Relaxed structures from a DFT study of N on O's site in amorphous In-Ga-Zn oxide (In:Ga:Zn = 2:2:1)

They can include metastable forms and reference structures, such as a clean host or a free molecule. Learned potentials proposed many of the starting structures, and made any amorphous part.

A periodic cell (Ga28In28O98Zn14), relaxed in r2SCAN:
168
Lattice="12.8371 0 0 0 12.8371 0 0 0 12.8371" pbc="T T T"
O 6.243 1.705 0.109
Ga 7.802 0.764 0.297
O 4.964 11.467 0.397
O 0.256 0.117 0.499
O 9.321 1.715 0.579
In 5.647 3.79 0.622
O 2.486 4.958 0.559
Ga 11.605 11.886 0.588
Ga 11.183 8.768 0.673
Ga 1.358 9.947 0.767
O 6.35 5.989 0.879
Ga 2.563 3.127 1.03
In 0.99 6.372 1.075
O 9.391 4.984 1.186
O 2.035 8.295 1.158
O 9.456 9.001 1.218
In 8.498 10.852 1.214
O 12.353 10.192 1.291
O 3.29 0.788 1.477
O 12.511 4.613 1.506
O 11.917 7.365 1.634
O 2.222 11.247 1.781
Ga 1.453 0.316 1.934
In 5.864 7.93 1.941
O 10.328 11.977 1.905
O 7.474 12.579 1.886
Ga 7.769 5.436 1.956
Zn 10.95 5.727 2.035
Ga 4.07 11.166 2.011
O 7.171 3.656 2.112
In 9.346 2.962 2.208
O 4.217 3.469 2.318
O 1.47 2.334 2.352
O 11.297 2.357 2.635
O 7.291 9.601 2.622
O 4.474 9.456 2.698
O 4.271 6.702 2.762
Ga 12.831 3.319 2.851
In 4.402 1.388 3.124
O 7.56 6.882 3.054
In 2.754 8.122 3.136
O 1.231 6.589 3.191
In 9.023 8.357 3.232
Zn 12.303 10.679 3.241
O 0.287 12.728 3.334
In 10.9 0.457 3.435
Ga 4.189 5.009 3.443
O 4.787 12.03 3.529
Ga 7.459 0.275 3.654
O 10.871 9.231 3.706
O 8.972 1.365 3.778
O 10.463 6.414 3.84
O 6.276 1.72 3.924
In 12.3 7.66 3.933
O 0.819 9.416 3.915
O 8.767 4.177 3.955
Ga 6.946 3.5 4.097
In 6.066 10.261 4.235
O 5.808 4.913 4.339
O 0.043 3.967 4.576
O 2.92 4.612 4.694
O 11.29 11.593 4.712
O 3.243 1.178 4.792
O 7.498 11.687 4.814
Zn 1.267 5.557 4.912
Zn 6.713 6.555 4.87
O 5.878 8.245 5.083
Ga 9.786 5.312 5.19
O 2.924 8.451 5.212
O 8.715 8.898 5.301
Ga 10.222 10.148 5.301
In 0.367 0.002 5.483
O 11.285 1.3 5.474
Zn 9.143 2.38 5.513
Ga 1.592 9.696 5.543
O 0.321 6.98 5.723
In 2.64 2.896 5.803
O 1.947 11.509 5.872
In 3.954 12.406 5.885
Ga 12.176 2.968 6.024
O 7.23 3.165 5.977
O 10.389 3.78 6.093
O 8.18 6.071 6.086
Ga 4.475 8.602 6.139
O 0.905 1.875 6.246
O 4.719 10.47 6.178
O 10.985 8.979 6.553
Ga 9.322 7.773 6.692
O 5.875 0.14 6.773
Ga 10.523 0.193 6.824
O 8.686 0.964 6.817
O 10.612 6.371 6.791
O 9.668 11.318 6.769
Ga 6.156 1.918 6.88
O 4.428 2.572 6.995
In 7.651 11.84 7.056
O 1.038 9.387 7.261
O 12.276 12.142 7.342
In 12.366 7.646 7.51
O 2.436 4.182 7.575
In 7.393 4.655 7.556
O 12.485 3.8 7.719
O 4.051 8.19 7.897
Zn 11.16 10.436 7.911
O 5.464 5.36 8
O 6.712 10.153 7.99
O 3.443 12.42 8.046
Ga 4.197 4.041 8.12
Zn 1.49 11.52 8.126
In 10.765 4.794 8.214
O 10.793 1.321 8.324
O 8.764 7.892 8.425
Ga 2.273 8.566 8.402
O 6.77 2.619 8.506
In 4.707 10.635 8.493
Ga 1.142 3.488 8.728
O 8.975 4.028 8.72
O 1.228 7.165 8.832
In 8.786 1.749 8.857
O 11.685 8.96 9.123
Zn 4.833 6.826 9.186
Ga 7.47 9.008 9.223
O 2.736 10.155 9.196
Ga 11.832 0.179 9.336
O 8.174 12.411 9.286
In 3.504 1.17 9.415
O 1.516 1.83 9.413
O 10.733 11.497 9.535
O 11.508 6.249 9.566
O 4.115 3.281 9.806
O 0.535 12.029 9.816
O 6.306 7.78 9.953
O 1.139 4.58 10.236
In 10.067 7.879 10.218
Ga 0.402 6.291 10.255
O 5.548 10.748 10.446
O 5.343 0.87 10.486
O 8.691 9.637 10.464
Zn 6.672 12.299 10.457
In 6.342 2.734 10.588
In 12.137 10.243 10.745
Ga 9.24 11.404 10.675
O 3.895 6.328 10.838
O 8.339 1.965 10.871
O 11.683 1.095 10.974
Zn 2.564 10.94 10.996
O 2.854 0.043 11.235
In 2.987 4.464 11.322
In 0.897 0.906 11.387
O 8.774 6.618 11.367
O 6.374 4.509 11.587
Zn 10.155 2.088 11.666
O 10.94 3.876 11.68
In 6.686 6.694 11.7
O 11.387 8.468 11.748
O 1.053 6.892 11.832
Zn 2.832 7.69 11.786
O 3.47 9.439 11.903
O 0.975 10.364 11.893
Zn 9.664 5.144 11.965
Ga 5.196 9.956 12.082
O 10.64 11.178 12.067
O 8 11.983 12.133
O 1.312 2.703 12.41
In 4.447 0.632 12.504
O 3.936 2.891 12.526
Zn 12.565 3.669 12.525
O 6.151 8.559 12.792

A periodic cell (Ga28In28NO97Zn14, charge +1), relaxed in r2SCAN:
168
Lattice="12.8371 0 0 0 12.8371 0 0 0 12.8371" pbc="T T T"
O 6.112 8.489 0.001
Ga 7.788 0.731 0.36
O 4.964 11.45 0.399
O 0.218 0.186 0.499
O 9.263 1.766 0.5
O 2.477 4.924 0.609
In 5.714 3.779 0.652
Ga 11.155 8.81 0.745
Ga 11.619 11.903 0.711
Ga 1.332 9.95 0.797
O 6.401 5.883 0.956
Ga 2.604 3.078 1.064
In 0.972 6.349 1.088
O 1.975 8.287 1.186
O 9.365 4.951 1.259
O 9.448 9.059 1.331
In 8.433 10.873 1.339
O 3.254 0.905 1.436
O 12.329 10.224 1.378
O 12.474 4.63 1.471
O 11.884 7.379 1.654
O 2.212 11.304 1.745
Ga 1.425 0.347 1.915
In 5.862 7.874 1.991
Ga 4.048 11.139 2.005
O 10.297 12.014 1.991
O 7.431 12.648 1.967
Zn 10.919 5.74 2.065
In 9.322 2.932 2.209
O 7.161 3.519 2.171
Ga 7.784 5.348 2.17
O 4.211 3.428 2.339
O 1.417 2.34 2.371
O 11.274 2.348 2.584
O 4.234 6.673 2.702
O 4.44 9.443 2.696
O 7.253 9.602 2.66
Ga 12.785 3.357 2.83
O 7.53 6.907 3.103
In 2.739 8.089 3.139
In 4.369 1.373 3.157
O 1.198 6.579 3.2
In 9.004 8.371 3.324
O 0.258 12.712 3.338
Ga 4.169 5.003 3.422
Zn 12.282 10.72 3.372
In 10.894 0.499 3.498
O 4.752 12.063 3.485
Ga 7.419 0.318 3.735
O 10.857 9.29 3.84
O 8.932 1.421 3.86
O 8.675 4.35 3.9
O 10.415 6.478 3.872
In 12.285 7.679 3.913
O 0.802 9.411 3.897
O 6.202 1.708 4.09
Ga 6.937 3.471 4.195
In 5.994 10.215 4.237
O 5.788 4.898 4.318
O 12.711 4.106 4.51
O 2.879 4.648 4.667
O 3.141 1.149 4.811
O 7.436 11.666 4.801
Zn 1.207 5.585 4.931
Zn 6.707 6.507 4.927
O 11.197 11.671 4.888
O 5.816 8.16 5.017
Ga 9.739 5.344 5.208
O 2.893 8.358 5.223
In 0.763 0.224 5.377
O 11.287 1.386 5.428
O 8.644 8.902 5.385
Ga 10.163 10.15 5.422
Ga 1.632 9.683 5.499
O 2.055 11.473 5.617
Zn 9.195 2.252 5.681
O 0.263 7.05 5.738
In 2.815 2.961 5.826
In 3.988 12.358 5.845
Ga 12.152 3.045 5.971
O 4.684 10.397 6.03
O 0.964 2.104 6.136
O 7.265 3.253 6.056
O 10.324 3.811 6.11
Ga 4.469 8.531 6.134
O 8.161 6.103 6.193
Ga 10.916 12.755 6.634
Ga 9.229 7.755 6.806
O 10.767 9.059 6.784
O 9.598 11.401 6.823
O 5.752 0.066 6.87
O 8.23 1.025 6.917
O 10.594 6.415 6.88
Ga 6.364 1.81 6.963
O 4.58 2.546 7.028
In 7.513 11.728 6.963
O 1.087 9.454 7.25
O 12.676 12.395 7.257
In 12.31 7.836 7.486
O 2.534 4.195 7.586
O 12.514 3.811 7.687
In 7.44 4.636 7.673
O 6.513 9.898 7.799
O 4.023 8.07 7.875
O 10.794 1.204 8.048
O 3.351 12.281 8.001
O 5.529 5.326 8.14
Zn 1.439 11.406 8.102
Ga 4.276 3.997 8.155
In 10.821 4.803 8.215
Ga 2.274 8.501 8.376
Zn 10.13 10.201 8.412
In 4.667 10.589 8.493
O 8.763 7.942 8.61
O 6.853 2.595 8.675
Ga 1.193 3.458 8.663
In 8.931 1.791 8.777
O 9.065 3.983 8.811
O 1.107 7.198 8.801
Ga 12.036 0.266 9.136
O 7.851 11.833 9.134
Zn 4.851 6.83 9.249
O 11.532 8.934 9.225
In 3.494 1.044 9.339
O 1.548 1.774 9.293
Ga 7.345 9.084 9.251
O 2.767 10.024 9.257
O 10.841 11.703 9.52
O 11.503 6.088 9.74
N 8.523 10.556 9.693
O 4.08 3.207 9.825
O 0.614 11.974 9.831
O 6.339 7.754 10.046
O 1.184 4.541 10.18
Ga 0.443 6.236 10.237
In 10.172 7.638 10.294
O 5.339 0.741 10.43
O 5.547 10.573 10.452
In 6.055 2.717 10.605
Zn 6.642 12.139 10.644
O 8.939 0.969 10.673
O 11.894 1.295 10.712
In 12.099 10.341 10.712
Ga 9.429 11.934 10.824
O 3.9 6.291 10.894
Zn 2.472 10.893 10.991
O 2.871 0.005 11.227
In 0.953 0.893 11.37
In 2.937 4.438 11.374
O 8.8 6.585 11.477
O 6.566 4.415 11.605
Zn 10.339 1.944 11.678
O 10.903 3.787 11.762
In 6.704 6.629 11.775
O 1.043 6.849 11.832
Zn 2.822 7.668 11.826
O 11.208 8.643 11.798
O 0.897 10.348 11.935
O 3.393 9.439 12.009
Zn 9.61 5.04 12.082
Ga 5.14 9.88 12.12
O 10.705 11.393 12.088
O 7.937 11.924 12.261
O 1.38 2.712 12.386
In 4.439 0.599 12.5
O 4.02 2.92 12.515
Zn 12.583 3.63 12.521
O 6.291 1.693 12.764

A periodic cell (Ga28In28NO97Zn14, charge +1), relaxed in HSE06:
168
Lattice="12.8371 0 0 0 12.8371 0 0 0 12.8371" pbc="T T T"
O 6.092 8.48 0
Ga 7.774 0.729 0.376
O 4.946 11.45 0.39
O 0.221 0.179 0.504
O 9.239 1.774 0.505
In 5.72 3.775 0.648
O 2.45 4.926 0.592
Ga 11.149 8.809 0.747
Ga 11.625 11.898 0.709
Ga 1.325 9.954 0.8
O 6.418 5.886 0.941
Ga 2.604 3.087 1.054
In 0.969 6.362 1.09
O 1.966 8.295 1.199
O 9.374 4.952 1.272
O 3.257 0.91 1.441
O 9.454 9.077 1.354
O 12.324 10.22 1.376
In 8.446 10.881 1.352
O 12.481 4.637 1.486
O 11.883 7.384 1.657
O 2.208 11.308 1.74
Ga 1.423 0.352 1.918
In 5.869 7.877 1.985
Ga 4.041 11.14 1.997
O 10.319 12.022 2.001
O 7.454 12.64 1.98
Zn 10.926 5.743 2.086
In 9.317 2.931 2.208
O 7.165 3.535 2.162
Ga 7.788 5.353 2.164
O 4.214 3.435 2.331
O 1.413 2.342 2.353
O 11.264 2.357 2.598
O 4.249 6.674 2.7
O 4.444 9.442 2.677
O 7.257 9.609 2.664
Ga 12.787 3.352 2.83
O 7.54 6.916 3.089
In 2.757 8.084 3.129
In 4.377 1.371 3.151
O 1.2 6.601 3.196
In 8.999 8.383 3.333
Ga 4.181 5.002 3.424
Zn 12.257 10.724 3.371
O 0.26 12.724 3.352
In 10.896 0.51 3.506
O 4.754 12.065 3.459
Ga 7.426 0.323 3.741
O 8.938 1.423 3.859
O 8.674 4.348 3.893
O 10.426 6.48 3.886
In 12.292 7.694 3.916
O 10.85 9.284 3.853
O 0.786 9.433 3.911
O 6.213 1.718 4.053
Ga 6.938 3.477 4.187
In 5.979 10.233 4.215
O 5.802 4.909 4.311
O 12.733 4.092 4.508
O 2.891 4.646 4.666
O 3.186 1.156 4.816
O 7.416 11.672 4.805
Zn 1.21 5.587 4.915
Zn 6.718 6.526 4.922
O 11.175 11.678 4.889
O 5.824 8.181 5.018
Ga 9.734 5.343 5.201
O 2.911 8.397 5.195
In 0.738 0.214 5.39
O 11.285 1.383 5.442
O 8.664 8.884 5.392
Ga 10.164 10.146 5.434
Ga 1.643 9.704 5.488
Zn 9.2 2.263 5.68
O 0.255 7.052 5.731
O 2.053 11.495 5.662
In 2.822 2.959 5.814
In 3.99 12.373 5.869
Ga 12.165 3.04 5.965
O 7.276 3.25 6.047
O 4.69 10.421 6.003
O 0.977 2.094 6.108
O 10.343 3.824 6.093
Ga 4.478 8.56 6.128
O 8.174 6.098 6.197
Ga 10.901 12.749 6.642
Ga 9.243 7.753 6.817
O 10.774 9.066 6.794
O 9.581 11.396 6.823
O 5.76 0.085 6.855
O 8.235 1.033 6.921
O 10.604 6.426 6.912
Ga 6.37 1.821 6.966
O 4.604 2.579 6.988
In 7.501 11.738 6.958
O 1.1 9.445 7.235
O 12.662 12.386 7.253
In 12.317 7.849 7.475
O 2.537 4.17 7.578
O 12.51 3.779 7.694
In 7.446 4.62 7.659
O 4.015 8.039 7.844
O 6.483 9.907 7.812
O 3.383 12.29 8.03
O 10.781 1.165 8.071
Ga 4.28 3.989 8.143
Zn 1.439 11.397 8.089
In 10.833 4.799 8.206
O 5.549 5.302 8.152
Ga 2.283 8.489 8.352
Zn 10.112 10.188 8.421
In 4.668 10.608 8.526
O 8.776 7.986 8.615
O 6.855 2.588 8.685
Ga 1.199 3.451 8.664
In 8.927 1.778 8.777
O 9.078 3.963 8.763
O 1.094 7.213 8.8
Ga 12.028 0.23 9.148
O 7.815 11.831 9.119
Zn 4.871 6.826 9.239
O 11.53 8.913 9.234
O 2.781 10.008 9.239
O 1.551 1.774 9.306
Ga 7.339 9.099 9.253
In 3.477 1.035 9.38
O 10.846 11.664 9.537
N 8.482 10.602 9.683
O 4.073 3.194 9.808
O 11.503 6.057 9.755
O 0.619 11.948 9.821
O 6.357 7.75 10.052
O 1.204 4.549 10.166
Ga 0.445 6.234 10.23
In 10.183 7.615 10.288
O 5.327 0.753 10.457
O 5.54 10.582 10.468
In 6.027 2.728 10.596
O 8.948 0.945 10.66
O 11.894 1.249 10.724
In 12.086 10.316 10.72
Zn 6.644 12.146 10.659
Ga 9.431 11.919 10.834
O 3.868 6.286 10.858
Zn 2.44 10.883 10.975
O 2.856 0.008 11.243
In 0.948 0.898 11.377
In 2.937 4.445 11.369
O 8.811 6.56 11.459
O 6.544 4.408 11.603
Zn 10.334 1.928 11.679
O 10.906 3.762 11.779
In 6.733 6.634 11.779
O 1.025 6.848 11.832
Zn 2.811 7.661 11.804
O 11.169 8.642 11.802
O 0.878 10.331 11.937
O 3.38 9.433 11.995
Zn 9.617 5.021 12.1
Ga 5.121 9.876 12.124
O 10.703 11.386 12.096
O 7.939 11.927 12.281
O 1.377 2.706 12.383
In 4.428 0.599 12.51
O 4.02 2.943 12.51
Zn 12.587 3.638 12.547
O 6.27 1.682 12.792

A periodic cell (Ga28In28O98Zn14), relaxed in HSE06:
168
Lattice="12.8371 0 0 0 12.8371 0 0 0 12.8371" pbc="T T T"
O 6.218 1.677 0.168
Ga 7.78 0.746 0.344
O 4.944 11.462 0.391
O 0.267 0.106 0.497
O 2.467 4.963 0.541
O 9.275 1.735 0.59
In 5.651 3.765 0.626
Ga 11.616 11.879 0.577
Ga 11.182 8.764 0.673
Ga 1.354 9.945 0.758
O 6.366 6.001 0.864
Ga 2.552 3.142 1.018
In 0.989 6.382 1.071
O 9.394 4.987 1.204
O 2.032 8.3 1.162
O 9.466 9.014 1.235
In 8.521 10.857 1.226
O 12.351 10.187 1.284
O 3.3 0.762 1.501
O 12.52 4.616 1.52
O 11.918 7.363 1.629
O 2.217 11.238 1.775
Ga 1.453 0.308 1.934
Ga 7.767 5.444 1.948
In 5.869 7.931 1.922
O 10.344 11.993 1.894
O 7.49 12.553 1.917
Ga 4.062 11.166 2.008
O 7.168 3.675 2.115
Zn 10.959 5.726 2.052
In 9.339 2.964 2.219
O 1.469 2.33 2.331
O 4.22 3.472 2.315
O 11.288 2.355 2.634
O 7.298 9.597 2.618
O 4.483 9.45 2.676
Ga 12.831 3.304 2.845
O 4.287 6.701 2.763
O 7.566 6.89 3.045
In 4.411 1.384 3.124
In 2.772 8.117 3.122
O 1.236 6.61 3.18
In 9.021 8.363 3.236
Zn 12.289 10.678 3.236
O 0.287 12.736 3.342
In 10.9 0.46 3.434
Ga 4.201 5.006 3.448
O 4.786 12.01 3.527
Ga 7.463 0.274 3.675
O 10.868 9.22 3.713
O 8.978 1.357 3.784
O 10.473 6.413 3.848
O 6.283 1.724 3.901
In 12.308 7.671 3.928
O 0.805 9.429 3.922
O 8.77 4.165 3.957
Ga 6.949 3.505 4.098
In 6.061 10.265 4.207
O 5.818 4.921 4.344
O 0.05 3.955 4.562
O 2.924 4.603 4.686
O 11.267 11.598 4.695
O 3.286 1.182 4.804
O 7.469 11.684 4.828
Zn 1.261 5.55 4.883
Zn 6.718 6.581 4.863
O 5.879 8.279 5.093
Ga 9.788 5.313 5.186
O 2.941 8.499 5.176
O 8.731 8.887 5.3
Ga 10.225 10.146 5.305
In 0.358 0.006 5.481
O 11.288 1.298 5.484
Zn 9.158 2.379 5.52
Ga 1.603 9.723 5.528
O 0.309 6.971 5.707
In 2.656 2.895 5.798
O 1.944 11.532 5.889
In 3.959 12.418 5.911
Ga 12.188 2.969 6.017
O 7.24 3.155 5.972
O 10.409 3.79 6.076
O 8.187 6.067 6.081
Ga 4.47 8.626 6.143
O 0.918 1.877 6.211
O 4.692 10.486 6.232
O 10.981 8.986 6.558
Ga 9.331 7.772 6.696
O 5.887 0.144 6.781
Ga 10.531 0.186 6.834
O 8.694 0.96 6.83
O 10.619 6.38 6.804
O 9.663 11.321 6.765
Ga 6.163 1.919 6.883
O 4.453 2.599 6.961
In 7.655 11.841 7.064
O 1.044 9.376 7.233
O 12.273 12.133 7.321
In 7.4 4.645 7.536
In 12.377 7.666 7.484
O 2.445 4.158 7.572
O 12.481 3.775 7.727
O 4.027 8.139 7.87
Zn 11.162 10.435 7.913
O 5.485 5.335 8.011
O 6.711 10.172 8.012
Ga 4.207 4.028 8.114
Zn 1.489 11.541 8.118
O 3.46 12.457 8.068
In 10.779 4.802 8.204
O 10.786 1.29 8.347
O 8.763 7.902 8.421
Ga 2.275 8.568 8.376
O 6.776 2.618 8.504
In 4.712 10.677 8.5
Ga 1.149 3.487 8.728
O 8.991 4.022 8.668
O 1.203 7.193 8.831
In 8.789 1.749 8.853
O 11.68 8.944 9.123
Zn 4.844 6.819 9.173
Ga 7.468 9.007 9.223
O 2.746 10.161 9.159
O 8.18 12.41 9.312
Ga 11.815 0.165 9.372
O 1.523 1.839 9.431
In 3.498 1.173 9.458
O 10.736 11.476 9.544
O 11.496 6.222 9.594
O 4.116 3.271 9.798
O 0.531 12.033 9.809
O 6.315 7.768 9.954
O 1.166 4.596 10.218
Ga 0.4 6.293 10.247
In 10.062 7.865 10.21
O 5.343 0.889 10.521
O 8.688 9.629 10.463
O 5.533 10.768 10.45
Zn 6.676 12.311 10.484
In 6.346 2.743 10.572
In 12.121 10.219 10.747
Ga 9.237 11.39 10.68
O 8.333 1.992 10.848
O 3.88 6.316 10.816
O 11.676 1.078 11.002
Zn 2.533 10.936 10.971
O 2.844 0.047 11.248
In 2.994 4.465 11.315
In 0.89 0.915 11.391
O 8.771 6.606 11.357
O 6.354 4.493 11.6
Zn 10.136 2.087 11.68
O 10.932 3.864 11.707
In 6.698 6.695 11.699
O 11.356 8.467 11.748
O 1.038 6.893 11.831
Zn 2.827 7.677 11.767
O 3.452 9.434 11.873
O 0.955 10.354 11.885
Zn 9.662 5.14 11.985
Ga 5.171 9.956 12.074
O 10.645 11.176 12.063
O 8.009 11.984 12.161
O 1.302 2.701 12.407
In 4.433 0.629 12.519
O 3.928 2.895 12.532
Zn 12.558 3.672 12.549
O 6.119 8.552 12.779

A periodic cell (Ga28In28O98Zn14), relaxed in r2SCAN:
168
Lattice="12.8371 0 0 0 12.8371 0 0 0 12.8371" pbc="T T T"
O 6.213 1.699 0.065
Ga 7.757 0.765 0.341
O 4.952 11.479 0.396
O 0.23 0.153 0.451
O 2.46 4.955 0.53
O 9.279 1.713 0.581
In 5.648 3.79 0.622
Ga 11.594 11.915 0.614
Ga 11.185 8.827 0.708
Ga 1.342 9.978 0.768
O 6.377 5.932 0.921
Ga 2.541 3.124 1.002
In 0.98 6.395 1.046
O 2.018 8.325 1.144
O 9.369 4.996 1.197
O 9.452 9.047 1.229
O 12.351 10.243 1.323
In 8.49 10.896 1.283
O 3.262 0.841 1.456
O 12.487 4.662 1.47
O 11.9 7.4 1.644
O 2.229 11.288 1.754
Ga 1.432 0.331 1.869
In 5.869 7.913 1.943
O 10.328 12.024 1.941
O 7.448 12.623 1.944
Zn 10.921 5.766 2.032
Ga 4.077 11.172 2.029
O 7.148 3.572 2.122
Ga 7.772 5.387 2.086
In 9.321 2.978 2.198
O 1.425 2.354 2.334
O 4.192 3.463 2.307
O 11.279 2.389 2.576
O 7.288 9.631 2.624
O 4.247 6.711 2.689
O 4.482 9.47 2.711
Ga 12.801 3.374 2.813
In 4.369 1.406 3.127
O 7.531 6.929 3.06
In 2.754 8.133 3.109
O 1.221 6.62 3.155
In 9.027 8.369 3.223
Zn 12.276 10.756 3.312
O 0.258 12.737 3.299
Ga 4.181 5.032 3.391
In 10.886 0.538 3.459
O 4.809 12.072 3.522
Ga 7.43 0.316 3.708
O 10.857 9.314 3.71
O 8.925 1.448 3.816
O 8.698 4.379 3.835
O 10.433 6.5 3.846
In 12.292 7.714 3.897
O 0.786 9.443 3.888
O 6.207 1.722 4.039
Ga 6.949 3.495 4.12
O 5.8 4.925 4.276
In 6.103 10.223 4.273
O 12.75 4.1 4.497
O 2.896 4.672 4.635
O 3.133 1.16 4.78
O 11.096 11.705 4.777
Zn 1.229 5.591 4.862
Zn 6.71 6.529 4.88
O 7.478 11.714 4.854
O 5.856 8.2 5.069
Ga 9.759 5.339 5.16
O 2.91 8.399 5.191
In 0.915 0.227 5.287
O 8.658 8.932 5.279
Ga 10.153 10.168 5.304
O 11.238 1.406 5.449
O 2.209 11.46 5.443
Ga 1.639 9.723 5.48
Zn 9.235 2.266 5.651
O 0.297 7.024 5.687
In 2.789 2.99 5.796
In 4.069 12.382 5.813
Ga 12.158 3.049 5.962
O 7.303 3.275 5.953
O 0.958 2.099 6.115
O 10.355 3.833 6.059
O 8.188 6.133 6.126
Ga 4.456 8.565 6.126
O 4.777 10.414 6.169
O 10.92 9.001 6.53
Ga 11.016 12.717 6.585
Ga 9.278 7.76 6.653
O 9.673 11.342 6.833
O 5.793 0.097 6.891
O 8.25 1.082 6.871
Ga 6.357 1.862 6.856
O 4.586 2.605 6.876
O 10.615 6.414 6.858
O 12.767 12.244 6.991
In 7.647 11.865 7.088
O 1.103 9.468 7.217
In 12.37 7.771 7.442
O 2.546 4.173 7.591
In 7.427 4.632 7.595
O 12.488 3.8 7.702
O 4.042 8.182 7.896
O 5.506 5.374 8.002
O 6.706 10.195 8.026
O 3.331 12.4 7.976
O 10.733 1.027 8.117
Ga 4.327 3.974 8.114
Zn 1.405 11.538 8.122
In 10.802 4.832 8.239
Zn 10.328 10.009 8.183
O 8.902 8.297 8.383
Ga 2.273 8.59 8.388
O 6.74 2.696 8.522
In 4.687 10.675 8.461
Ga 1.185 3.507 8.676
O 9.046 3.963 8.698
In 8.812 1.687 8.834
O 1.17 7.221 8.804
Zn 4.85 6.83 9.166
O 11.631 8.874 9.156
O 2.733 10.164 9.213
Ga 7.419 9.097 9.326
Ga 11.678 0.122 9.381
In 3.487 1.131 9.374
O 1.519 1.843 9.377
O 8.191 12.374 9.362
O 10.672 11.382 9.539
O 11.455 6.17 9.734
O 4.136 3.228 9.795
O 0.415 12.045 9.8
O 6.396 7.694 9.906
O 1.187 4.612 10.179
Ga 0.397 6.302 10.238
In 10.059 7.824 10.318
O 5.606 10.65 10.434
O 5.316 0.813 10.465
Zn 6.655 12.264 10.475
In 6.329 2.695 10.587
O 8.667 9.629 10.589
In 12.135 10.225 10.719
O 8.332 1.947 10.83
Ga 9.219 11.402 10.78
O 11.602 1.143 10.912
O 3.953 6.338 10.857
Zn 2.558 10.934 11.007
O 2.81 0.04 11.206
In 0.846 0.93 11.312
In 3.008 4.468 11.292
O 8.732 6.576 11.359
O 6.353 4.483 11.578
Zn 10.094 2.111 11.679
O 10.914 3.86 11.718
In 6.637 6.643 11.715
O 1.071 6.914 11.806
Zn 2.852 7.693 11.782
O 11.385 8.503 11.79
O 3.463 9.45 11.917
O 0.954 10.387 11.89
Zn 9.64 5.129 12
Ga 5.19 9.951 12.102
O 10.659 11.229 12.072
O 7.97 11.976 12.206
O 1.287 2.697 12.378
In 4.402 0.64 12.481
O 3.924 2.899 12.509
Zn 12.549 3.67 12.53
O 6.108 8.513 12.787
